Relaxed structures from a DFT study of these cases:
- a (110) superlattice of rock-salt MgO and BeO; 2 and 1 cation planes in turn, stress-free
- wurtzite BeO; stress-free

They can include metastable forms, forms that only their symmetry keeps from distorting, and reference structures, such as a clean host or a free molecule. Many lattices were held, and may come from another functional. Learned potentials proposed many of the starting structures, and made any amorphous part.

A crystal, started in the rock salt structure (BeMg2O3), relaxed in PBEsol with the lattice free:
{"group": "P2_1/m", "cell": {"a": 2.963, "b": 8.527, "c": 4.331, "beta": 93.42}, "sites": [["Be", "2e", 0.0172, 0.25, 0.6635], ["Mg", "4f", 0.2828, 0.0803, 0.2397], ["O", "2e", 0.2042, 0.75, 0.6829], ["O", "4f", 0.2229, 0.087, 0.7616]]}

A crystal, started in the rock salt structure (BeMg2O3), relaxed in r2SCAN+rVV10 with the lattice free:
{"group": "P2_1/m", "cell": {"a": 2.95, "b": 8.492, "c": 4.304, "beta": 93.45}, "sites": [["Be", "2e", 0.0209, 0.25, 0.6626], ["Mg", "4f", 0.2825, 0.0802, 0.2395], ["O", "2e", 0.2039, 0.75, 0.6838], ["O", "4f", 0.2233, 0.0869, 0.7612]]}

A crystal, started in the rock salt structure (BeMg2O3), relaxed in LDA with the lattice free:
{"group": "P2_1/m", "cell": {"a": 2.929, "b": 8.451, "c": 4.256, "beta": 93.18}, "sites": [["Be", "2e", 0.0107, 0.25, 0.6651], ["Mg", "4f", 0.2824, 0.0806, 0.2408], ["O", "2e", 0.2064, 0.75, 0.6853], ["O", "4f", 0.2236, 0.087, 0.76]]}
